Relaxed point defects in NiThB2O6 (R-3)

Each is one defect in a periodic cell, named by the atoms that it adds and removes. Nearby atoms may have rearranged, and its site needn't be the most stable one. Unless it was free, the lattice is the bulk crystal's, which may come from another functional.

One O vacancy (B24Ni12O71Th12), relaxed in r2SCAN+U:
119
Lattice="7.3176 7.0413 -5.3399 -2.4392 9.8578 5.3399 9.7567 -16.8992 0" pbc="T T T"
B 7.398 4.172 -4.261
O 12.884 -5.494 -4.181
O 10.494 -1.124 -4.244
B 9.755 0.032 -4.186
O 8.178 3.045 -4.203
O 7.981 5.411 -4.229
O 15.421 -9.703 -4.064
B 14.73 -8.51 -4.118
B 12.173 -4.307 -4.122
O 10.397 1.252 -4.111
O 12.821 -3.117 -3.956
O 15.352 -7.287 -3.944
Th 12.252 -7.182 -2.716
Th 9.725 -2.71 -2.744
Th 7.284 1.5 -2.686
Th 4.898 5.489 -2.688
Th 9.698 5.638 -2.673
O 6.558 -2.508 -1.592
O 9.148 -4.511 -1.438
O 11.329 -0.346 -1.373
O 3.777 7.139 -1.361
O 8.646 7.304 -1.396
O 8.65 -9.777 -1.294
O 11.36 -8.805 -1.251
O 9.244 -6.882 -1.323
B 9.895 -5.658 -1.282
O 13.972 -4.465 -1.308
B 7.219 -1.354 -1.293
O 13.519 -1.282 -1.306
O 9.163 1.53 -1.266
O 11.094 2.933 -1.324
O 6.132 3.028 -1.298
O 8.893 3.879 -1.349
O 6.786 5.827 -1.338
B 7.285 7.107 -1.272
O 6.474 8.213 -1.297
O 6.33 11.312 -1.303
O 11.582 -11.158 -1.203
B 12.176 -9.912 -1.212
O 11.262 -5.615 -1.248
O 11.58 -2.694 -1.224
B 12.153 -1.454 -1.241
O 8.597 -1.339 -1.189
O 3.841 -1.241 -1.222
O 6.535 -0.146 -1.232
O 4.196 1.603 -1.191
B 9.727 2.782 -1.246
O 4.287 10.059 -1.244
B 4.94 11.266 -1.248
O 11.056 -14.064 -1.127
B 4.774 2.847 -1.145
O 3.972 3.963 -1.143
O 6.408 -5.489 -0.989
B 5.357 -4.767 -0.553
Ni 9.7 -8.43 -0.074
Ni 12.273 -4.25 -0.067
Ni 14.614 -0.057 -0.005
Ni 4.886 0.046 -0.007
Ni 9.727 -0.008 -0.036
Ni 12.137 4.167 -0.036
Ni 7.29 4.252 -0.002
Ni 4.863 8.469 -0.047
Ni 2.363 4.208 0.059
Ni 7.948 -4.595 0.175
O 5.474 -4.079 0.706
B 4.817 -2.829 0.98
B 9.597 -11.282 1.124
O 10.913 1.303 1.118
B 4.848 5.642 1.147
O 5.469 6.863 1.11
O 3.201 8.717 1.14
O 8.242 -11.445 1.161
O 10.101 -10.002 1.176
O 8.073 -8.006 1.167
O 5.795 -7.265 1.223
O 3.482 -2.89 1.176
O 5.558 -1.709 1.167
O 3.242 0.281 1.236
B 2.394 1.356 1.246
B 7.288 1.47 1.196
O 7.885 2.704 1.211
O 0.697 4.546 1.246
O 5.611 4.493 1.198
O 8.354 5.536 1.204
B 2.423 9.852 1.155
O 3.006 11.091 1.241
O 3.598 13.904 1.189
O 10.808 -7.197 1.278
B 7.138 -7.022 1.308
B 9.844 -2.813 1.276
O 10.281 -1.51 1.285
O 8.106 0.353 1.277
O 1.033 1.166 1.253
O 5.918 1.342 1.273
O 3.475 5.521 1.273
O 5.944 9.782 1.283
O 10.753 -3.844 1.361
O 8.509 -3.105 1.429
O 2.823 2.655 1.498
O 7.469 -5.769 1.809
Th 2.254 7.09 2.522
Th 7.363 -9.785 2.597
Th 9.701 -5.594 2.634
Th 7.363 -1.393 2.632
Th 4.95 -5.676 2.707
Th 0.211 2.791 2.721
Th 4.847 2.911 2.737
O 6.465 -3.164 3.943
O 4.075 1.133 4.021
O -0.461 7.17 3.993
O -0.81 9.538 4.023
O 4.237 -1.255 4.051
B 4.837 -0.012 4.09
O 1.766 5.281 4.082
B 0.035 8.456 4.122
B 7.244 -4.278 4.221
O 6.588 -5.478 4.342
Ni 2.369 1.452 5.203
Ni 0.049 5.609 5.286
